Relaxed structures: Im-3m Nb(110) on Fm-3m Cu(110)

9 cells of Nb(110) on 8 of Cu(110), with [1-1-1] along [1-1-2]; the film is strained by +2.2% and +2.2% in the plane and −3.3% along its normal. The learned potential PET-MAD placed the film on the substrate, for up to three pairs of terminations. DFT then relaxed up to 6 Å on each side of the interface, with the rest of the substrate held and the rest of the film rigid, and the same atoms of each slab alone.

The interface (Cu80Nb45), relaxed in r2SCAN+rVV10:
125
Lattice="5.0479 7.1388 0 -5.0479 7.1388 0 0 0 35.84" pbc="T T F"
Cu -1.258 1.783 6.885
Cu -3.782 5.352 6.885
Cu -1.258 5.352 6.885
Cu 1.266 5.352 6.885
Cu -3.782 8.921 6.885
Cu -1.258 8.921 6.885
Cu 1.265 8.921 6.885
Cu -1.258 12.491 6.885
Cu -2.52 3.568 8.02
Cu 0.004 3.568 8.02
Cu -5.044 7.137 8.02
Cu -2.52 7.137 8.02
Cu 0.004 7.137 8.02
Cu 2.528 7.137 8.02
Cu -2.52 10.706 8.02
Cu 0.004 10.706 8.02
Cu -1.257 1.785 9.317
Cu -3.781 5.354 9.317
Cu -1.257 5.354 9.317
Cu 1.267 5.354 9.317
Cu -3.781 8.924 9.317
Cu -1.257 8.924 9.317
Cu 1.267 8.924 9.317
Cu -1.257 12.493 9.317
Cu -2.523 3.569 10.552
Cu 0.001 3.569 10.552
Cu -5.046 7.139 10.552
Cu -2.523 7.139 10.552
Cu 0.001 7.139 10.552
Cu 2.525 7.139 10.552
Cu -2.523 10.708 10.552
Cu 0.001 10.708 10.552
Cu -1.262 1.785 11.791
Cu 1.262 1.785 11.791
Cu -3.786 5.354 11.791
Cu -1.262 5.354 11.791
Cu 1.262 5.354 11.791
Cu 3.786 5.354 11.791
Cu -1.262 8.923 11.791
Cu 1.262 8.924 11.791
Cu 2.516 3.566 13.026
Cu -5.042 7.142 13.026
Cu 2.521 7.152 13.032
Cu 0.001 10.695 13.032
Cu -2.517 3.566 13.058
Cu -0.003 3.576 13.056
Cu -2.522 7.132 13.056
Cu -0.009 7.142 13.057
Cu 3.784 5.354 14.223
Cu -1.254 1.782 14.321
Cu 1.26 1.784 14.293
Cu 1.248 5.38 14.3
Cu -1.273 8.926 14.32
Cu 1.26 8.923 14.312
Cu 1.273 12.467 14.299
Cu -1.264 5.354 14.376
Cu 2.488 3.565 15.495
Cu -5.017 7.143 15.496
Cu 2.503 7.178 15.526
Cu 0.017 10.669 15.524
Cu -2.484 3.518 15.588
Cu -0.019 3.569 15.56
Cu -2.51 7.14 15.559
Cu -0.044 7.19 15.588
Cu 3.782 5.353 16.578
Cu 1.258 1.785 16.806
Cu -3.688 5.287 16.772
Cu 1.159 5.421 16.773
Cu 3.834 8.834 16.942
Cu 1.259 8.923 16.914
Cu -1.316 9.012 16.937
Cu -1.265 5.355 17.091
Cu 2.544 3.892 17.93
Cu -0.026 13.948 17.931
Cu 0.155 3.487 18.016
Cu 2.57 6.964 17.989
Cu -2.687 7.224 18.015
Cu -0.053 10.881 17.987
Cu -0.035 7.262 18.078
Cu 2.551 10.587 18.078
Nb 3.777 5.352 19.97
Nb 1.066 5.913 19.992
Nb 2.584 8.588 20.001
Nb -0.084 9.257 20
Nb 1.439 11.929 19.994
Nb 0.348 0.762 20.103
Nb -2.894 9.943 20.102
Nb -0.836 3.796 20.246
Nb -1.706 6.906 20.246
Nb 1.579 4.523 22.307
Nb -4.123 6.18 22.307
Nb 3.201 6.948 22.281
Nb 0.459 7.706 22.299
Nb 2.044 10.136 22.299
Nb -0.697 10.894 22.281
Nb -0.179 2.182 22.353
Nb -1.272 5.351 22.381
Nb -2.365 8.52 22.353
Nb 0.412 0.592 24.531
Nb 2.094 2.971 24.531
Nb -0.71 3.764 24.531
Nb 3.777 5.351 24.531
Nb 0.972 6.144 24.531
Nb -1.832 6.937 24.531
Nb 2.655 8.524 24.531
Nb -0.149 9.317 24.531
Nb 1.533 11.696 24.531
Nb -0.146 2.177 26.816
Nb 1.536 4.556 26.816
Nb -1.268 5.349 26.816
Nb -4.073 6.143 26.816
Nb 3.219 6.936 26.816
Nb 0.414 7.729 26.816
Nb -2.39 8.522 26.816
Nb 2.097 10.109 26.816
Nb -0.707 10.902 26.816
Nb -0.704 3.759 28.978
Nb 0.978 6.139 28.978
Nb -1.826 6.932 28.978
Nb -4.63 7.725 28.978
Nb 2.661 8.519 28.978
Nb -0.143 9.312 28.978
Nb -2.948 10.105 28.978
Nb 1.539 11.691 28.978
Nb -1.265 12.485 28.978

The strained slab of Im-3m Nb(110) alone (Nb45), relaxed in r2SCAN+rVV10:
45
Lattice="5.0479 7.1388 0 -5.0479 7.1388 0 0 0 22.4" pbc="T T F"
Nb 0.411 0.581 6.759
Nb -0.711 3.753 6.759
Nb 3.775 5.339 6.759
Nb 0.973 6.132 6.759
Nb -1.833 6.926 6.759
Nb 2.656 8.512 6.759
Nb -0.151 9.305 6.759
Nb -2.952 10.099 6.759
Nb 1.534 11.686 6.759
Nb -0.15 2.171 8.947
Nb 1.532 4.551 8.947
Nb -1.272 5.344 8.946
Nb -4.077 6.137 8.946
Nb 3.215 6.93 8.947
Nb 0.411 7.723 8.946
Nb -2.394 8.517 8.946
Nb 2.093 10.103 8.946
Nb -0.711 10.896 8.947
Nb 0.409 0.589 11.201
Nb 2.091 2.968 11.201
Nb -0.713 3.762 11.201
Nb 3.774 5.348 11.201
Nb 0.969 6.141 11.201
Nb -1.835 6.934 11.201
Nb 2.652 8.521 11.201
Nb -0.152 9.314 11.201
Nb 1.53 11.694 11.201
Nb -0.15 2.174 13.486
Nb 1.533 4.553 13.486
Nb -1.271 5.347 13.486
Nb -4.076 6.14 13.486
Nb 3.216 6.933 13.486
Nb 0.411 7.726 13.486
Nb -2.393 8.519 13.486
Nb 2.094 10.106 13.486
Nb -0.71 10.899 13.486
Nb -0.707 3.757 15.648
Nb 0.975 6.136 15.648
Nb -1.829 6.929 15.648
Nb -4.633 7.722 15.648
Nb 2.658 8.516 15.648
Nb -0.146 9.309 15.648
Nb -2.951 10.102 15.648
Nb 1.536 11.688 15.648
Nb -1.268 12.482 15.648
